Relaxed point defects in MnZn2P2 (P-3m1)

Each is one defect in a periodic cell, named by the atoms that it adds and removes. Nearby atoms may have rearranged, and its site needn't be the most stable one. Unless it was free, the lattice is the bulk crystal's, which may come from another functional.

One interstitial H atom (HMn8P16Zn16, net moment 0.2 μB), relaxed in r2SCAN with the lattice free:
41
Lattice="-3.9235 6.7987 -0.0019 -7.8487 -0.0009 -0.0015 0.0024 -0.0022 12.7164" pbc="T T T"
H -5.88 1.123 0.257
P -7.846 4.519 1.449
P -3.919 4.52 1.45
P -1.958 1.126 1.451
P -5.881 1.12 1.688
Zn -7.843 2.255 2.317
Zn -3.921 2.256 2.319
Zn -9.807 5.653 2.315
Zn -5.883 5.656 2.259
Zn -1.958 1.094 3.981
Zn -7.819 4.536 3.978
Zn -3.947 4.537 3.978
P -7.893 2.284 4.786
P -3.871 2.285 4.788
P -9.807 5.597 4.785
P -5.883 5.656 4.807
Zn -5.881 1.121 4.98
Mn -1.957 3.389 6.252
Mn -5.882 3.551 6.399
Mn -7.703 6.707 6.402
Mn -4.06 6.707 6.4
P -5.882 1.121 7.782
P -1.957 1.132 7.85
P -7.852 4.517 7.848
P -3.912 4.517 7.848
Zn -7.825 2.245 8.625
Zn -3.938 2.245 8.625
Zn -9.807 5.675 8.624
Zn -5.882 5.656 8.644
Zn -5.881 1.121 10.342
Zn -1.957 1.154 10.356
Zn -7.871 4.506 10.354
Zn -3.893 4.507 10.354
P -5.882 5.656 11.116
P -7.83 2.248 11.17
P -3.933 2.249 11.171
P -9.807 5.669 11.17
Mn -5.879 3.549 12.635
Mn -7.704 6.707 12.64
Mn -4.056 6.706 12.637
Mn -1.956 3.388 12.667
